Relaxed surfaces of Zr4As2O13 (C2)

Miller indices refer to the conventional cell with roughly a = 20.4 Å, b = 5.2 Å, c = 5.3 Å, beta = 100.1°. A slab's termination, or an adsorbate's site, needn't be the most stable one. Unless it was free, the lattice is the bulk crystal's, which may come from another functional.

A (31-1) slab (8 As, 52 O and 16 Zr atoms), relaxed in r2SCAN with the first 30 atoms held:
76
Lattice="7.5387 0 0 0.9075 10.6916 0 0 0 27.711" pbc="T T F"
Zr 3.161 6.59 11.595
O 3.673 0.465 11.741
O 3.81 4.532 11.769
As 2.06 0.797 11.906
O 1.795 2.512 11.904
Zr 5.501 9.26 12.073
Zr 1.197 9.188 12.339
O 3.454 8.577 12.492
O 7.141 10.295 12.506
O 7.06 7.805 12.685
O 6.606 4.931 12.83
O 1.442 0.288 13.41
O 2.526 6.458 13.432
O 4.802 1.593 14.302
O 5.191 9.259 14.279
As 6.313 5.433 14.38
O 5.183 6.707 14.447
O 1.385 8.846 14.438
Zr 3.368 7.843 14.583
Zr 6.93 8.239 14.984
O 7.442 2.114 15.131
O 7.579 6.182 15.158
As 5.829 2.446 15.295
O 5.564 4.162 15.293
Zr 0.823 0.217 15.463
Zr 4.058 0.145 15.728
O 2.463 1.253 15.896
O 7.222 10.226 15.881
O 3.29 9.455 16.075
O 2.836 6.58 16.22
As 5.409 2.081 6.677
O 4.024 3.087 7.08
O 6.639 3.19 7.209
O 5.827 8.904 7.354
O 1.413 5.575 7.648
O 5.061 5.729 7.674
Zr 3.251 4.701 8.007
O 3.237 8.34 8.058
O 5.499 0.917 8.209
Zr 6.931 4.938 8.18
O 8.255 9.464 8.439
As 6.639 9.934 8.414
Zr 1.578 7.564 8.738
Zr 4.924 7.569 8.777
O 7.074 6.911 9.045
O 3.232 6.221 9.436
O 2.687 3.387 9.467
O 5.838 9.393 9.853
O 6.572 4.576 9.997
O 1.41 7.648 10.814
O 1.983 10.621 10.873
O 5.151 7.181 10.951
As 2.483 3.826 11.079
O 1.403 5.128 11.165
Zr 7.065 6.182 11.223
O 6.1 8.112 16.727
O 5.166 2.057 16.791
O 0.557 0.314 17.531
O 1.227 8.246 17.561
O 0.869 3.009 17.775
As 2.328 6.982 17.755
O 5.106 10.562 17.77
Zr 6.969 9.3 18.127
Zr 3.001 9.825 18.433
O 1.526 5.672 18.58
Zr 4.294 1.807 18.662
O 3.451 3.711 18.682
O 3.459 7.762 18.717
As 1.78 3.945 18.825
O 2.59 1.011 19.334
Zr 0.44 1.457 19.33
O 5.984 1.563 19.572
O 6.803 8.04 19.665
O 5.857 9.107 19.769
O 1.545 10.167 19.761
O 1.17 3.337 20.271
